Relaxed structures from a DFT study of CH3NCH adsorbed on Al-terminated RuAl(100)

They can include metastable forms and reference structures, such as a clean host or a free molecule. Learned potentials proposed many of the starting structures, and made any amorphous part.

A slab (Al48C2H4NRu36), relaxed in rev-vdW-DF2 with the first 48 atoms held:
91
Lattice="10.7907 0 0 -4.1503 9.9606 0 0 0 25" pbc="T T F"
Al 0 0 6
Al 4.15 0.83 6
Al 8.3 1.66 6
Al 1.66 2.49 6
Al 5.81 3.32 6
Al -0.83 4.15 6
Al 3.32 4.98 6
Al 7.471 5.81 6
Al 0.83 6.64 6
Al 4.98 7.471 6
Al -1.66 8.3 6
Al 2.49 9.131 6
Ru 2.075 0.415 7.496
Ru 6.225 1.245 7.496
Ru -0.415 2.075 7.496
Ru 3.735 2.905 7.496
Ru 7.886 3.735 7.496
Ru 1.245 4.565 7.496
Ru 5.395 5.395 7.496
Ru -1.245 6.225 7.496
Ru 2.905 7.056 7.496
Ru 7.055 7.886 7.496
Ru 0.415 8.716 7.496
Ru 4.565 9.546 7.496
Al 0 0 8.993
Al 4.15 0.83 8.993
Al 8.3 1.66 8.993
Al 1.66 2.49 8.993
Al 5.81 3.32 8.993
Al -0.83 4.15 8.993
Al 3.32 4.98 8.993
Al 7.471 5.81 8.993
Al 0.83 6.64 8.993
Al 4.98 7.471 8.993
Al -1.66 8.3 8.993
Al 2.49 9.131 8.993
Ru 2.075 0.415 10.489
Ru 6.225 1.245 10.489
Ru -0.415 2.075 10.489
Ru 3.735 2.905 10.489
Ru 7.886 3.735 10.489
Ru 1.245 4.565 10.489
Ru 5.395 5.395 10.489
Ru -1.245 6.225 10.489
Ru 2.905 7.056 10.489
Ru 7.055 7.886 10.489
Ru 0.415 8.716 10.489
Ru 4.565 9.546 10.489
Al 0.014 0.002 11.973
Al 4.143 0.819 11.982
Al 8.303 1.665 11.968
Al 1.657 2.485 11.968
Al 5.819 3.332 11.979
Al -0.844 4.148 11.972
Al 3.324 4.985 11.968
Al 7.466 5.803 11.978
Al 0.826 6.654 11.973
Al 4.983 7.457 11.972
Al -1.657 8.306 11.977
Al 2.486 9.126 11.969
Ru 6.212 1.253 13.483
Ru -0.414 2.075 13.527
Ru 3.747 2.896 13.482
Ru 1.233 4.572 13.516
Ru -1.247 6.227 13.528
Ru 2.905 7.056 13.527
Ru 7.057 7.884 13.528
Ru 4.576 9.537 13.516
Ru 2.101 0.422 13.558
Ru 7.863 3.728 13.564
Ru 5.397 5.372 13.564
Ru 0.411 8.743 13.559
Al 0.014 0.006 14.79
Al 8.277 1.643 14.774
Al 1.687 2.503 14.78
Al -0.841 4.145 14.793
Al 3.312 4.952 14.773
Al 7.47 5.81 14.808
Al 0.83 6.656 14.79
Al 4.979 7.458 14.793
Al -1.659 8.303 14.808
Al 2.492 9.161 14.78
Al 5.781 3.278 14.946
Al 4.171 0.862 14.991
C 4.652 1.595 16.847
N 5.374 2.681 16.828
H 4.394 1.221 17.862
C 5.81 3.36 18.043
H 5.434 4.396 18.042
H 6.911 3.41 18.063
H 5.45 2.838 18.943

A slab (Al48C2H4NRu36), relaxed in rev-vdW-DF2 with the first 48 atoms held:
91
Lattice="10.7907 0 0 -4.1503 9.9606 0 0 0 25" pbc="T T F"
Al 0 0 6
Al 4.15 0.83 6
Al 8.3 1.66 6
Al 1.66 2.49 6
Al 5.81 3.32 6
Al -0.83 4.15 6
Al 3.32 4.98 6
Al 7.471 5.81 6
Al 0.83 6.64 6
Al 4.98 7.471 6
Al -1.66 8.3 6
Al 2.49 9.131 6
Ru 2.075 0.415 7.496
Ru 6.225 1.245 7.496
Ru -0.415 2.075 7.496
Ru 3.735 2.905 7.496
Ru 7.886 3.735 7.496
Ru 1.245 4.565 7.496
Ru 5.395 5.395 7.496
Ru -1.245 6.225 7.496
Ru 2.905 7.056 7.496
Ru 7.055 7.886 7.496
Ru 0.415 8.716 7.496
Ru 4.565 9.546 7.496
Al 0 0 8.993
Al 4.15 0.83 8.993
Al 8.3 1.66 8.993
Al 1.66 2.49 8.993
Al 5.81 3.32 8.993
Al -0.83 4.15 8.993
Al 3.32 4.98 8.993
Al 7.471 5.81 8.993
Al 0.83 6.64 8.993
Al 4.98 7.471 8.993
Al -1.66 8.3 8.993
Al 2.49 9.131 8.993
Ru 2.075 0.415 10.489
Ru 6.225 1.245 10.489
Ru -0.415 2.075 10.489
Ru 3.735 2.905 10.489
Ru 7.886 3.735 10.489
Ru 1.245 4.565 10.489
Ru 5.395 5.395 10.489
Ru -1.245 6.225 10.489
Ru 2.905 7.056 10.489
Ru 7.055 7.886 10.489
Ru 0.415 8.716 10.489
Ru 4.565 9.546 10.489
Al 4.158 0.839 11.981
Al 8.285 1.679 11.961
Al 1.67 2.485 11.964
Al 5.811 3.312 11.988
Al -0.833 4.154 11.961
Al 3.332 4.968 11.981
Al 7.464 5.816 11.973
Al 0.811 6.647 11.963
Al 4.973 7.458 11.982
Al -1.66 8.305 11.983
Al 2.481 9.119 11.985
Al -4.129 9.956 11.96
Ru 4.573 9.559 13.445
Ru 2.078 0.424 13.532
Ru -0.413 2.078 13.502
Ru 7.895 3.74 13.532
Ru 1.248 4.559 13.487
Ru 5.386 5.423 13.548
Ru -1.262 6.227 13.522
Ru 2.86 7.007 13.487
Ru 6.239 1.218 13.576
Ru 3.74 2.913 13.552
Ru 7.036 7.89 13.561
Ru 0.446 8.732 13.565
Al 10.77 0.013 14.781
Al 4.151 0.833 14.816
Al 8.323 1.645 14.785
Al 1.654 2.513 14.791
Al 5.821 3.332 14.789
Al -0.802 4.159 14.783
Al 7.452 5.81 14.807
Al 0.793 6.643 14.785
Al -1.652 8.309 14.786
Al 3.357 4.955 14.929
Al 4.924 7.539 14.88
Al 2.6 9.073 14.923
C 2.743 6.628 15.83
N 3.482 7.829 16.266
H 1.855 6.441 16.519
C 3.659 7.962 17.715
H 4.244 8.871 17.93
H 4.189 7.087 18.131
H 2.683 8.046 18.226

A slab (Al48C2H4NRu36), relaxed in rev-vdW-DF2 with the first 48 atoms held:
91
Lattice="10.7907 0 0 -4.1503 9.9606 0 0 0 25" pbc="T T F"
Al 0 0 6
Al 4.15 0.83 6
Al 8.3 1.66 6
Al 1.66 2.49 6
Al 5.81 3.32 6
Al -0.83 4.15 6
Al 3.32 4.98 6
Al 7.471 5.81 6
Al 0.83 6.64 6
Al 4.98 7.471 6
Al -1.66 8.3 6
Al 2.49 9.131 6
Ru 2.075 0.415 7.496
Ru 6.225 1.245 7.496
Ru -0.415 2.075 7.496
Ru 3.735 2.905 7.496
Ru 7.886 3.735 7.496
Ru 1.245 4.565 7.496
Ru 5.395 5.395 7.496
Ru -1.245 6.225 7.496
Ru 2.905 7.056 7.496
Ru 7.055 7.886 7.496
Ru 0.415 8.716 7.496
Ru 4.565 9.546 7.496
Al 0 0 8.993
Al 4.15 0.83 8.993
Al 8.3 1.66 8.993
Al 1.66 2.49 8.993
Al 5.81 3.32 8.993
Al -0.83 4.15 8.993
Al 3.32 4.98 8.993
Al 7.471 5.81 8.993
Al 0.83 6.64 8.993
Al 4.98 7.471 8.993
Al -1.66 8.3 8.993
Al 2.49 9.131 8.993
Ru 2.075 0.415 10.489
Ru 6.225 1.245 10.489
Ru -0.415 2.075 10.489
Ru 3.735 2.905 10.489
Ru 7.886 3.735 10.489
Ru 1.245 4.565 10.489
Ru 5.395 5.395 10.489
Ru -1.245 6.225 10.489
Ru 2.905 7.056 10.489
Ru 7.055 7.886 10.489
Ru 0.415 8.716 10.489
Ru 4.565 9.546 10.489
Al 4.152 0.847 11.958
Al 8.294 1.658 11.974
Al 1.652 2.504 11.97
Al 5.818 3.307 11.973
Al -0.832 4.159 11.976
Al 3.317 4.965 11.961
Al 7.496 5.815 11.978
Al 0.842 6.632 11.982
Al 4.991 7.479 11.98
Al -1.686 8.288 11.966
Al 2.501 9.124 11.98
Al 6.628 9.957 11.973
Ru 0.398 8.722 13.446
Ru 2.062 0.423 13.517
Ru -0.421 2.081 13.523
Ru 3.733 2.895 13.517
Ru 7.893 3.731 13.538
Ru 5.411 5.396 13.489
Ru 2.952 7.013 13.487
Ru 7.044 7.886 13.549
Ru 4.532 9.533 13.546
Ru 6.221 1.228 13.562
Ru 1.234 4.601 13.562
Ru -1.216 6.24 13.576
Al 10.765 0.003 14.785
Al 4.139 0.806 14.78
Al 8.3 1.643 14.805
Al 1.655 2.51 14.784
Al 5.8 3.338 14.781
Al -0.824 4.153 14.815
Al 3.323 4.946 14.785
Al 7.462 5.812 14.791
Al -1.65 8.322 14.784
Al 0.887 6.747 14.923
Al 5.007 7.507 14.932
Al 2.421 9.077 14.879
C 3.337 6.893 15.833
N 2.133 7.634 16.263
H 3.513 6.002 16.522
C 1.999 7.82 17.71
H 1.089 8.405 17.921
H 2.873 8.353 18.122
H 1.917 6.847 18.228
